Relaxed structures from a DFT study of the C54 TiSi2(001) / about 10 Å of melt-quenched TiN / C54 TiSi2(001) junction

They can include metastable forms and reference structures, such as a clean host or a free molecule. Learned potentials proposed many of the starting structures, and made any amorphous part.

One of the parted halves (36 N, 40 Si and 56 Ti atoms, net moment 2.6 μB), relaxed in r2SCAN with the first 24 atoms held:
132
Lattice="9.515 0 0 4.7149 8.2647 0 0 0 43" pbc="T T F"
Si 3.535 0.671 6.5
Si 8.292 0.671 6.5
Ti 1.179 2.066 6.5
Ti 5.936 2.066 6.5
Si 3.58 3.461 6.5
Si 8.338 3.461 6.5
Si 5.892 4.804 6.5
Si 10.65 4.804 6.5
Ti 3.536 6.199 6.5
Ti 8.294 6.199 6.5
Si 5.937 7.593 6.5
Si 10.695 7.593 6.5
Ti 0 0 8.63
Ti 4.757 0 8.63
Si 2.401 1.395 8.63
Si 7.159 1.395 8.63
Si 4.714 2.738 8.63
Si 9.471 2.738 8.63
Ti 2.357 4.132 8.63
Ti 7.115 4.132 8.63
Si 4.759 5.527 8.63
Si 9.516 5.527 8.63
Si 7.071 6.87 8.63
Si 11.829 6.87 8.63
Ti 4.745 4.127 10.727
Ti 11.838 8.263 10.74
Si 4.789 1.403 10.789
Si 9.55 1.397 10.774
Si 2.334 2.736 10.793
Si 7.096 2.72 10.757
Ti 9.492 4.141 10.786
Si 7.147 5.542 10.79
Si 11.891 5.543 10.783
Si 4.679 6.87 10.767
Si 9.435 6.852 10.824
Ti 7.105 8.257 10.811
Si 5.993 3.488 12.816
Si 3.506 4.736 12.811
Si 13.05 7.647 12.829
Si 5.877 0.591 12.865
Si 1.16 0.711 12.936
Ti 8.338 2.09 12.903
Si 10.73 3.472 12.901
Ti 5.903 6.238 12.919
Ti 3.564 2.051 12.96
Si 8.272 4.865 12.95
Ti 10.693 6.181 13.011
Si 8.298 7.586 13.058
Ti 3.66 6.188 14.814
Ti 5.977 2.062 14.897
Si 5.795 4.738 14.932
Ti 1.255 2.122 15.046
Si 8.59 3.607 14.976
Si 8.437 0.92 15.113
Si 3.568 0.695 15.19
Si 3.715 3.43 15.208
Si 5.926 7.776 15.224
Ti 7.927 6.15 15.321
Si 10.349 7.403 15.265
Si 11.114 4.761 15.394
N 13.723 7.584 16.142
N 7.275 1.558 16.345
N 4.854 2.744 16.619
Ti 6.962 3.555 17.031
N 10.802 5.208 17.217
Ti 5.521 0.826 17.275
Ti 12.264 6.522 17.265
N 7.514 5.629 17.449
Ti 10.111 3.407 17.456
Ti 5.616 6.327 17.477
Ti 2.477 0.932 17.601
Ti 8.669 0.935 17.687
Ti 9.28 6.428 17.779
Ti 4.167 3.497 18.309
N 11.82 8.087 18.254
N 5.685 8.199 18.306
N 2.196 2.87 18.431
N 8.418 2.894 18.48
N 3.87 5.498 18.587
N 9.047 8.241 18.629
Ti 7.699 4.733 19.416
Ti 11.428 4.958 19.457
N 9.434 5.456 19.512
Ti 12.124 7.861 20.09
Ti 5.773 7.981 20.193
Ti 2.162 2.403 20.318
N 4.19 3.265 20.309
Ti 4.824 1.452 20.381
Ti 8.376 2.254 20.351
N 6.723 6.22 20.411
Ti 8.629 7.21 20.404
Ti 4.895 5.212 20.456
N 2.894 0.64 20.652
N 10.892 6.733 21.014
N 6.89 1.168 21.133
N 10.007 1.528 21.122
N 4.187 7.066 21.072
N 8.02 3.896 21.447
N 11.388 4.115 21.407
Ti 9.698 5.22 21.681
Ti 12.376 5.978 22.175
Ti 3.701 3.367 22.365
Ti 7.057 5.5 22.405
Ti 6.592 2.705 22.529
N 5.44 4.434 22.473
N 8.686 6.913 22.505
Ti 9.137 0.214 22.568
N 4.72 1.575 22.588
Ti 10.523 8.084 22.575
Ti 2.865 0.499 22.671
Ti 10.174 2.921 22.723
N 12.389 7.576 23.446
N 8.659 1.922 23.499
N 5.938 7.866 23.499
N 2.265 2.182 23.673
N 3.244 4.845 23.809
N 9.824 4.525 23.851
Ti 9.171 6.329 24.338
Ti 4.665 1.575 24.642
N 6.365 2.651 24.569
Ti 5.107 4.357 24.664
N 7.327 5.405 24.656
Ti 7.41 0.951 24.799
Ti 8.278 3.466 24.779
N 10.303 7.966 24.842
Ti 10.222 1.297 24.966
Ti 2.349 3.582 25.004
Ti 12.447 6.368 24.97
Ti 6.218 6.887 25.129
N 3.978 3.058 25.724
N 4.649 6.09 25.688
N 8.731 1.806 25.958

One of the parted halves (40 Si and 20 Ti atoms), relaxed in r2SCAN with the first 24 atoms held:
60
Lattice="9.515 0 0 4.7149 8.2647 0 0 0 43" pbc="T T F"
Ti 1.501 0.313 33.824
Ti 6.258 0.313 33.824
Si 3.902 1.707 33.824
Si 8.66 1.707 33.824
Si 6.214 3.05 33.824
Si 10.972 3.05 33.824
Ti 3.858 4.445 33.824
Ti 8.616 4.445 33.824
Si 6.259 5.84 33.824
Si 11.017 5.84 33.824
Si 8.572 7.183 33.824
Si 13.329 7.183 33.824
Si 5.036 0.984 35.954
Si 9.793 0.984 35.954
Ti 2.679 2.379 35.954
Ti 7.437 2.379 35.954
Si 5.081 3.774 35.954
Si 9.838 3.774 35.954
Si 7.393 5.117 35.954
Si 12.151 5.117 35.954
Ti 5.037 6.511 35.954
Ti 9.794 6.511 35.954
Si 7.438 7.906 35.954
Si 12.196 7.906 35.954
Si 5.051 0.756 27.42
Si 9.803 1.117 27.363
Ti 7.369 2.306 27.435
Ti 2.748 2.453 27.435
Si 9.832 3.641 27.363
Si 5.066 4.001 27.42
Si 7.417 4.887 27.42
Si 12.156 5.248 27.365
Ti 9.723 6.44 27.435
Ti 5.108 6.582 27.435
Si 12.191 7.774 27.365
Si 7.413 8.136 27.42
Si 7.415 0.933 29.537
Ti 5.059 2.379 29.461
Si 2.702 3.825 29.537
Si 9.772 5.065 29.535
Ti 7.416 6.512 29.462
Si 5.059 7.957 29.536
Si 2.669 1.033 29.566
Ti 9.816 2.379 29.585
Si 7.448 3.725 29.567
Si 5.025 5.163 29.566
Ti 12.173 6.511 29.585
Si 9.807 7.859 29.566
Ti 3.879 0.313 31.684
Ti 8.637 0.313 31.689
Si 1.538 1.712 31.702
Si 6.281 1.717 31.656
Si 3.836 3.04 31.656
Si 8.579 3.046 31.702
Ti 6.237 4.445 31.684
Ti 10.995 4.445 31.689
Si 3.896 5.844 31.702
Si 8.637 5.849 31.656
Si 6.194 7.174 31.656
Si 10.936 7.178 31.702

One of the parted halves (40 Si and 20 Ti atoms), relaxed in r2SCAN with the first 24 atoms held:
60
Lattice="9.515 0 0 4.7149 8.2647 0 0 0 43" pbc="T T F"
Si 3.535 0.671 6.5
Si 8.292 0.671 6.5
Ti 1.179 2.066 6.5
Ti 5.936 2.066 6.5
Si 3.58 3.461 6.5
Si 8.338 3.461 6.5
Si 5.892 4.804 6.5
Si 10.65 4.804 6.5
Ti 3.536 6.199 6.5
Ti 8.294 6.199 6.5
Si 5.937 7.593 6.5
Si 10.695 7.593 6.5
Ti 0 0 8.63
Ti 4.757 0 8.63
Si 2.401 1.395 8.63
Si 7.159 1.395 8.63
Si 4.714 2.738 8.63
Si 9.471 2.738 8.63
Ti 2.357 4.132 8.63
Ti 7.115 4.132 8.63
Si 4.759 5.527 8.63
Si 9.516 5.527 8.63
Si 7.071 6.87 8.63
Si 11.829 6.87 8.63
Ti 2.379 0 10.765
Ti 7.136 0 10.77
Si 4.795 1.399 10.752
Si 9.537 1.404 10.799
Si 2.32 2.733 10.752
Si 7.093 2.728 10.799
Ti 4.736 4.132 10.766
Ti 9.494 4.132 10.77
Si 7.152 5.532 10.753
Si 11.895 5.537 10.798
Si 4.678 6.866 10.753
Si 9.45 6.861 10.798
Si 1.158 0.62 12.918
Si 5.925 0.719 12.889
Ti 3.558 2.067 12.869
Si 10.706 3.415 12.888
Si 5.958 3.512 12.919
Si 3.513 4.752 12.918
Si 8.283 4.852 12.888
Ti 5.915 6.198 12.869
Si 13.061 7.544 12.888
Si 8.317 7.646 12.917
Ti 8.316 2.066 12.992
Ti 10.672 6.199 12.991
Si 8.315 0.441 15.034
Ti 10.621 1.995 15.018
Ti 6.008 2.138 15.02
Si 8.315 3.691 15.034
Si 10.666 4.576 15.033
Ti 12.982 6.125 15.02
Ti 8.365 6.272 15.019
Si 10.679 7.821 15.034
Si 3.541 0.804 15.09
Si 3.571 3.327 15.091
Si 5.904 4.939 15.092
Si 5.929 7.46 15.091

One of the parted halves (36 N, 40 Si and 56 Ti atoms), relaxed in r2SCAN with the first 24 atoms held:
132
Lattice="9.515 0 0 4.7149 8.2647 0 0 0 43" pbc="T T F"
Ti 2.683 0.485 33.84
Ti 7.44 0.485 33.84
Si 5.084 1.88 33.84
Si 9.841 1.88 33.84
Si 2.639 3.223 33.84
Si 7.396 3.223 33.84
Ti 5.04 4.617 33.84
Ti 9.798 4.617 33.84
Si 7.441 6.012 33.84
Si 12.199 6.012 33.84
Si 4.996 7.355 33.84
Si 9.754 7.355 33.84
Si 1.46 1.157 35.971
Si 6.218 1.157 35.971
Ti 3.861 2.551 35.971
Ti 8.619 2.551 35.971
Si 6.263 3.946 35.971
Si 11.02 3.946 35.971
Si 3.818 5.289 35.971
Si 8.575 5.289 35.971
Ti 6.219 6.684 35.971
Ti 10.976 6.684 35.971
Si 8.62 8.078 35.971
Si 13.378 8.078 35.971
N 6.055 5.77 16.313
N 3.08 5.393 16.835
N 9.488 6.62 16.862
N 6.146 2.001 16.96
Ti 6.051 3.942 17.094
Ti 4.864 0.358 17.246
Ti 9.791 4.542 17.208
Ti 4.641 6.636 17.342
N 9.002 0.275 17.407
Ti 8.362 2.128 17.406
Ti 7.495 6.323 17.368
N 10.352 2.627 17.573
N 7.897 4.322 17.573
Ti 11.286 6.466 17.779
Ti 1.55 0.807 18.102
Ti 3.357 4.372 18.47
N 6.188 7.081 18.65
N 3.719 0.917 18.671
N 10.828 8.195 18.72
N 5.317 4.033 18.916
N 10.711 4.958 18.867
N 13.016 6.328 19.13
Ti 8.028 0.098 19.158
Ti 5.858 1.932 19.167
N 8.053 2.239 19.245
Ti 10.39 3.141 19.635
Ti 7.262 4.284 19.737
N 8.471 5.844 20.184
Ti 9.445 7.54 20.16
N 2.755 3.571 20.304
Ti 5.042 6.573 20.34
Ti 3.282 1.594 20.464
Ti 11.697 5.682 20.602
N 9.087 0.083 20.87
N 6.377 2.703 20.996
Ti 4.686 3.896 21.019
Ti 8.24 1.893 21.176
N 6.169 5.203 21.443
N 9.953 2.704 21.577
N 7.888 8.227 21.644
N 10.809 7.204 21.705
Ti 1.151 0.707 21.882
N 3.717 5.645 21.939
Ti 7.668 6.284 21.856
Ti 5.732 1.078 22.205
Ti 2.204 3.404 22.304
N 4.083 2.519 22.401
Ti 12.718 7.601 22.408
Ti 6.846 3.684 22.694
N 7.594 1.56 23.097
N 8.419 4.937 23.203
Ti 5.129 5.874 23.377
Ti 10.1 5.954 23.406
Ti 3.284 1.1 23.465
Ti 9.256 3.043 23.578
N 1.299 1.514 23.776
N 11.093 4.362 23.936
N 5.187 0.721 24.098
N 5.85 4.214 24.251
N 13.302 7.146 24.297
Ti 6.972 0.214 24.947
Ti 5.046 2.589 25.04
N 6.761 6.82 25.04
Ti 5.408 8.214 24.986
Ti 7.484 4.882 25.163
Ti 12.203 5.581 25.157
N 10.581 6.769 25.215
Ti 1.765 2.813 25.391
N 8.999 3.26 25.432
N 3.319 1.535 25.476
Ti 8.781 7.782 25.485
N 3.498 3.972 26.066
Ti 8.585 2.602 27.136
Si 6.192 1.294 27.206
Si 13.3 7.949 27.194
Ti 6.26 6.663 27.298
Ti 10.893 6.758 27.343
Si 1.289 1.011 27.366
Ti 3.783 2.453 27.388
Si 6.263 3.933 27.364
Si 3.993 5.188 27.376
Si 10.695 4.236 27.542
Si 8.553 5.454 27.504
Si 8.528 8.038 27.828
Si 8.592 1.139 29.431
Ti 6.257 2.549 29.511
Ti 1.503 2.557 29.466
Si 8.646 3.924 29.501
Si 3.878 3.968 29.533
Si 6.174 5.266 29.539
Ti 3.822 6.686 29.514
Si 6.223 8.029 29.531
Si 10.981 8.112 29.541
Si 10.966 5.375 29.626
Si 3.857 1.228 29.675
Ti 8.57 6.629 29.744
Ti 0.288 0.491 31.652
Ti 5.069 0.484 31.72
Si 2.676 1.904 31.707
Si 7.508 1.89 31.671
Si 5.019 3.217 31.683
Si 9.771 3.204 31.658
Ti 2.676 4.614 31.696
Ti 7.432 4.618 31.683
Si 5.054 6.021 31.672
Si 7.329 7.382 31.74
Si 12.135 7.361 31.674
Si 9.853 5.995 31.756
